Relaxed structures from a DFT study of the recoil ejection of W from the surface of initially bare W(110), then modified (added H: 14.2 per nm²)

They can include metastable forms, forms that only their symmetry keeps from distorting, and reference structures, such as a clean host or a free molecule. Many lattices were held, and may come from another functional. Learned potentials proposed many of the starting structures, and made any amorphous part.

A slab (12 H and 60 W atoms), relaxed in r2SCAN with the first 24 atoms held:
72
Lattice="10.4849 0 0 -3.8127 8.0879 0 0 0 24" pbc="T T F"
W 1.43 0.674 2
W 6.672 0.674 2
W -0.953 2.022 2
W 4.289 2.022 2
W 1.906 3.37 2
W 7.149 3.37 2
W -0.477 4.718 2
W 4.766 4.718 2
W -2.86 6.066 2
W 2.383 6.066 2
W 0 7.414 2
W 5.242 7.414 2
W 0 0 4.235
W 5.242 0 4.235
W 2.86 1.348 4.235
W 8.102 1.348 4.235
W 0.477 2.696 4.235
W 5.719 2.696 4.235
W -1.906 4.044 4.235
W 3.336 4.044 4.235
W 0.953 5.392 4.235
W 6.196 5.392 4.235
W -1.43 6.74 4.235
W 3.813 6.74 4.235
W 1.429 0.676 6.477
W 6.671 0.676 6.477
W -0.954 2.024 6.477
W 4.288 2.024 6.478
W 1.905 3.372 6.478
W 7.148 3.372 6.477
W -0.477 4.72 6.478
W 4.765 4.72 6.478
W -2.86 6.068 6.478
W 2.382 6.068 6.477
W -0.001 7.416 6.477
W 5.242 7.416 6.478
W -0.004 0.011 8.714
W 5.238 0.011 8.714
W 2.855 1.359 8.714
W 8.098 1.359 8.714
W 0.472 2.706 8.714
W 5.715 2.707 8.714
W -1.911 4.055 8.714
W 3.332 4.055 8.714
W 0.949 5.403 8.714
W 6.191 5.402 8.714
W -1.434 6.751 8.714
W 3.808 6.75 8.714
W 1.402 0.731 10.903
W 6.644 0.731 10.902
W 4.261 2.079 10.902
W 9.504 2.079 10.903
W 1.878 3.427 10.903
W 7.121 3.427 10.903
W -0.505 4.775 10.902
W 4.738 4.775 10.903
W 2.355 6.123 10.903
W 7.597 6.123 10.902
W -0.028 7.471 10.903
W 5.214 7.471 10.902
H 3.126 0.781 12
H 8.369 0.781 12
H 0.744 2.129 12
H 5.986 2.129 12
H -1.639 3.477 12
H 3.603 3.477 12
H 1.221 4.825 12
H 6.463 4.825 12
H -1.162 6.173 12
H 4.079 6.173 12
H -3.546 7.521 12
H 1.697 7.521 12
